Relaxed surfaces of LiCr2Re2F15 (P6322)

Miller indices refer to the conventional cell with roughly a = 5.0 Å, c = 22.5 Å. A slab's termination, or an adsorbate's site, needn't be the most stable one. Unless it was free, the lattice is the bulk crystal's, which may come from another functional.

A (0001) slab (8 Cr, 60 F, 4 Li and 8 Re atoms), relaxed in r2SCAN+U:
80
Lattice="5.0045 0 0 0 8.668 0 0 0 37.3255" pbc="T T F"
Li 2.506 7.202 7.784
F 3.198 5.693 8.414
F 0.84 7.417 8.403
F 3.448 8.579 8.449
F 0.731 1.416 8.516
F 3.371 2.958 8.547
F 0.947 4.251 8.479
Re 2.495 4.281 9.528
Re 0.007 0.05 9.554
F 1.551 5.661 10.746
F 4.331 7.196 10.749
F 1.612 0.163 10.778
F 4.076 1.318 10.807
F 1.82 2.859 10.808
F 4.118 4.477 10.781
Cr 2.501 1.452 11.899
Cr 0.001 5.773 11.855
F 3.136 0.001 12.968
F 0.934 1.618 12.978
F 3.432 2.718 12.982
F 0.633 4.339 12.966
F 3.441 5.956 12.957
F 0.938 7.047 12.95
Cr 2.5 7.216 14.047
Cr 0.002 2.899 14.061
F 4.344 1.483 15.162
F 1.559 3.027 15.161
F 4.115 4.178 15.165
F 1.839 5.806 15.154
F 4.053 7.357 15.156
F 1.605 8.497 15.151
Re 2.503 4.338 16.398
Re 5.004 8.667 16.39
F 3.428 0.143 17.437
F 0.913 1.294 17.434
F 3.171 2.904 17.444
F 0.923 4.474 17.44
F 3.41 5.636 17.443
F 0.667 7.229 17.433
Li 2.503 1.446 18.661
Li 0 5.78 18.663
F 1.579 0.141 19.884
F 4.097 1.303 19.881
F 1.836 2.895 19.892
F 4.079 4.477 19.887
F 1.589 5.628 19.89
F 4.336 7.238 19.88
Re 5.004 0.005 20.926
Re 2.503 4.333 20.934
F 0.663 1.472 22.17
F 3.454 3.023 22.168
F 0.897 4.163 22.172
F 3.162 5.817 22.162
F 0.944 7.361 22.163
F 3.392 8.512 22.159
Cr 0.002 2.883 23.277
Cr 2.5 7.234 23.263
F 1.568 5.952 24.346
F 4.075 7.053 24.342
F 1.87 0.005 24.358
F 4.066 1.622 24.367
F 1.564 2.714 24.374
F 4.371 4.335 24.356
Cr 0.001 5.787 25.425
Cr 2.501 1.439 25.469
F 3.388 0.143 26.543
F 0.89 4.497 26.546
F 3.431 5.652 26.517
F 0.682 7.194 26.516
F 0.951 1.327 26.578
F 3.176 2.862 26.575
Re 2.495 4.384 27.769
Re 0.007 8.615 27.796
F 1.772 5.75 28.808
F 4.135 7.293 28.778
F 1.556 8.585 28.844
F 4.308 1.359 28.91
F 1.662 3.083 28.92
F 4.059 4.245 28.874
Li 5.001 2.868 29.54

A (0001) slab (4 Cr, 30 F, 2 Li and 4 Re atoms), relaxed in r2SCAN+U with the first 24 atoms held:
40
Lattice="5.0045 0 0 -2.5023 4.334 0 0 0 36.1004" pbc="T T F"
F 1.872 0 11.736
F -0.936 1.622 11.736
F 1.566 2.713 11.736
Cr 2.502 1.445 12.826
F 3.397 0.165 13.93
F 0.947 1.31 13.93
F 3.163 2.859 13.93
Re 0 0 15.167
F -0.667 1.436 16.213
F 1.592 3.038 16.213
F -0.925 4.194 16.213
Li 0 2.889 17.438
F 0.667 1.436 18.663
F -1.592 3.038 18.663
F 0.925 4.194 18.663
Re 0 0 19.708
F 1.608 0.165 20.945
F 4.057 1.31 20.945
F 1.841 2.859 20.945
Cr 2.502 1.445 22.05
F 3.132 0 23.139
F 0.936 1.622 23.139
F -1.566 2.713 23.139
Cr 0 2.889 24.229
F 1.576 0.099 7.34
F 4.131 1.316 7.34
F 1.799 2.92 7.34
Re 0 0 8.288
F 0.66 1.468 9.547
F -1.561 3.028 9.547
F 0.901 4.172 9.547
Cr 0 2.889 10.642
F -0.713 1.443 25.412
F 1.609 2.995 25.412
F -0.896 4.23 25.412
Re 0 0 26.579
F 3.463 0.036 27.772
F 0.801 1.317 27.772
F 3.242 2.981 27.772
Li 2.502 1.445 28.202

A (10-13) slab (12 Cr, 90 F, 6 Li and 12 Re atoms, net moment 0.1 μB), relaxed in r2SCAN+U with the first 55 atoms held:
120
Lattice="5.0045 0 0 2.5023 26.2516 0 0 0 28.7362" pbc="T T F"
F 1.835 12.359 11.572
F 1.577 1.793 12.029
F 0.661 4.438 12
F 1.566 6.956 12.012
F 3.17 25.136 12.185
Re 2.502 10.74 12.302
F 4.344 22.448 12.291
F 3.132 19.812 12.486
Re 5.005 2.632 12.669
F 4.344 17.175 12.681
F 3.17 14.488 12.786
F 4.08 11.579 12.942
F 4.068 6.416 12.959
F 3.163 8.934 12.971
F 4.337 1.013 13.399
F 3.397 3.625 13.425
F 5.915 24.342 13.577
Cr 2.502 7.275 13.653
F 6.612 21.636 13.716
F 1.592 11.006 13.946
F 5.941 19.009 13.894
F 6.56 16.408 14.026
Li 2.502 25.48 14.054
F 5.929 13.707 14.155
Re 5.005 22.793 14.185
F 0.947 8.167 14.317
Cr 2.502 20.043 14.28
F 0.947 3.058 14.42
F 1.872 5.613 14.368
Cr 5.005 17.434 14.456
Re 2.502 14.684 14.551
F 3.427 23.77 14.581
Li 5.005 11.997 14.682
F 4.057 21.069 14.71
F 1.592 0.219 14.79
F 3.438 18.468 14.842
F 4.11 15.841 15.021
Cr 2.502 3.951 15.084
F 3.412 13.135 15.16
F 3.397 7.6 15.311
F 4.337 10.213 15.338
F 3.163 2.291 15.765
F 4.068 4.81 15.777
F 6.582 25.898 15.795
F 5.672 22.989 15.95
Re 5.005 8.594 16.068
F 6.846 20.302 16.056
F 5.634 17.665 16.251
Re 2.502 0.485 16.434
F 1.841 15.029 16.446
F 5.672 12.341 16.551
F 1.566 4.269 16.725
F 0.661 6.788 16.736
F 1.577 9.432 16.707
F 4.337 25.118 17.164
F 1.649 4.502 7.263
F 4.007 3.889 8.167
F 3.136 6.454 8.368
F 6.944 24.647 8.665
Re 2.521 4.799 8.834
F 5.692 21.817 8.847
F 5.481 16.596 8.97
F 1.933 3.19 9.629
F 0.926 5.726 9.624
F 1.012 0.219 9.845
F 4.106 23.813 9.974
F 3.422 21.129 10.11
F 3.939 18.492 10.151
Li 2.472 1.411 10.444
F 3.348 15.718 10.401
Re 2.534 24.924 10.394
Cr 5.036 22.157 10.457
F 3.437 5.126 10.563
F 4.336 7.663 10.623
F 3.354 10.453 10.706
Re 4.895 16.798 10.731
Cr 2.48 19.614 10.71
F 6.02 25.949 10.79
F 4.105 2.326 11.016
F 6.568 23.256 10.962
F 6.504 17.988 11.08
F 5.909 20.575 11.119
Li 2.346 14.219 11.155
Cr 4.984 6.161 11.278
F 5.803 15.222 11.332
F 0.999 9.867 11.709
F 0.946 1.473 17.205
F 3.316 22.331 17.335
Cr 4.984 5.147 17.451
F 4.053 19.564 17.645
Li 4.878 23.255 17.556
F 4.098 8.887 17.715
F 4.105 14.252 17.839
F 3.459 11.54 17.917
F 3.449 16.923 18.021
Re 2.452 20.743 17.982
F 3.448 6.11 18.126
Cr 5.058 17.944 18.137
F 3.469 0.727 18.184
Li 2.503 9.905 18.254
Re 5.023 12.55 18.348
Cr 2.492 15.289 18.306
F 5.903 21.825 18.341
F 4.35 3.605 18.4
F 6.55 19.076 18.637
F 5.939 11.013 18.919
F 1.611 13.665 18.862
F 5.989 16.393 18.85
Cr 0.145 1.388 18.969
F 0.914 5.57 19.079
F 1.8 8.32 19.067
F 3.074 21.025 19.728
Re 2.447 6.701 19.829
F 1.521 2.365 19.959
F 4.35 12.905 20.063
Cr 3.294 3.094 20.27
F 3.978 7.57 20.417
F 4.12 1.398 20.611
F 3.026 4.958 20.643
F 1.493 6.994 21.391

A (10-10) slab (12 Cr, 90 F, 6 Li and 12 Re atoms), relaxed in r2SCAN+U with the first 76 atoms held:
120
Lattice="5.0045 0 0 0 22.8055 0 0 0 30.4725" pbc="T T F"
F 4.344 2.194 11.594
Li 2.502 5.701 11.625
F 0.661 9.209 11.594
Cr 2.502 12.492 11.625
F 4.337 15.879 11.633
F 0.667 18.329 11.633
Cr 2.502 21.716 11.625
F 0.91 4.476 11.773
F 4.094 6.927 11.773
F 0.947 13.597 11.759
F 4.057 20.612 11.759
F 3.427 4.476 12.929
F 1.577 6.927 12.929
F 3.397 13.597 12.904
F 1.608 20.612 12.904
F 3.132 0 13.069
Re 0 3.431 13.069
Re 0 7.972 13.069
F 1.872 11.403 13.069
Re 0 14.834 13.069
Re 0 19.374 13.069
F 1.608 2.194 13.235
F 3.397 9.209 13.235
F 1.577 15.879 13.209
F 3.427 18.329 13.209
F 4.057 2.194 14.379
F 0.947 9.209 14.379
F 4.094 15.879 14.365
F 0.91 18.329 14.365
Cr 2.502 1.09 14.514
F 0.667 4.476 14.505
F 4.337 6.927 14.505
Cr 2.502 10.313 14.514
F 0.661 13.597 14.544
Li 2.502 17.104 14.514
F 4.344 20.612 14.544
F 0.936 0 14.691
F 4.068 11.403 14.691
F 3.438 0 15.782
F 1.566 11.403 15.782
F 1.841 2.194 15.928
F 3.163 9.209 15.928
Li 0 5.701 15.959
Cr 0 12.492 15.959
F 1.835 15.879 15.967
F 3.17 18.329 15.967
Cr 0 21.716 15.959
F 3.412 4.476 16.107
F 1.592 6.927 16.107
F 3.449 13.597 16.093
F 1.555 20.612 16.093
F 0.894 13.597 17.238
F 4.11 20.612 17.238
F 0.925 4.476 17.263
F 4.08 6.927 17.263
F 0.63 0 17.403
Re 2.502 3.431 17.403
Re 2.502 7.972 17.403
F 4.375 11.403 17.403
Re 2.502 14.834 17.403
Re 2.502 19.374 17.403
F 4.08 15.879 17.543
F 0.925 18.329 17.543
F 4.11 2.194 17.569
F 0.894 9.209 17.569
F 1.555 2.194 18.713
F 3.449 9.209 18.713
F 1.592 15.879 18.699
F 3.412 18.329 18.699
Cr 0 1.09 18.848
F 3.17 4.476 18.839
F 1.835 6.927 18.839
Cr 0 10.313 18.848
Li 0 17.104 18.848
F 3.163 13.597 18.878
F 1.841 20.612 18.878
F 1.871 2.27 7.203
F 3.133 9.131 7.203
F 3.465 4.485 7.398
F 1.538 6.918 7.399
Li 5.003 5.701 7.699
Re 2.53 3.341 8.6
F 0.959 4.434 8.562
F 4.044 6.969 8.563
Re 2.473 8.061 8.6
F 4.111 2.117 8.683
F 0.893 9.286 8.683
F 1.603 2.092 9.843
F 3.401 9.311 9.843
Cr 4.956 1.025 10.046
Cr 0.048 10.377 10.045
F 3.159 4.373 10.083
F 1.844 7.031 10.084
F 1.619 11.562 10.202
F 3.386 22.647 10.202
F 4.112 11.618 11.201
F 0.892 22.59 11.201
F 3.425 0.053 18.948
F 1.58 11.35 18.947
F 0.922 0.062 20.127
F 4.082 11.342 20.127
Cr 2.46 12.392 20.309
F 4.313 15.803 20.311
F 0.692 18.405 20.312
Cr 2.545 21.816 20.31
F 0.89 13.587 20.438
F 4.114 20.621 20.439
F 3.227 0.126 21.509
F 1.777 11.278 21.509
F 3.351 13.519 21.607
F 1.653 20.689 21.608
Re 4.938 14.72 21.751
Re 0.066 19.489 21.752
F 1.48 15.845 21.861
F 3.525 18.363 21.862
Li 2.501 17.105 22.682
F 3.992 15.823 22.965
F 1.013 18.385 22.966
F 0.579 13.648 23.12
F 4.426 20.56 23.122
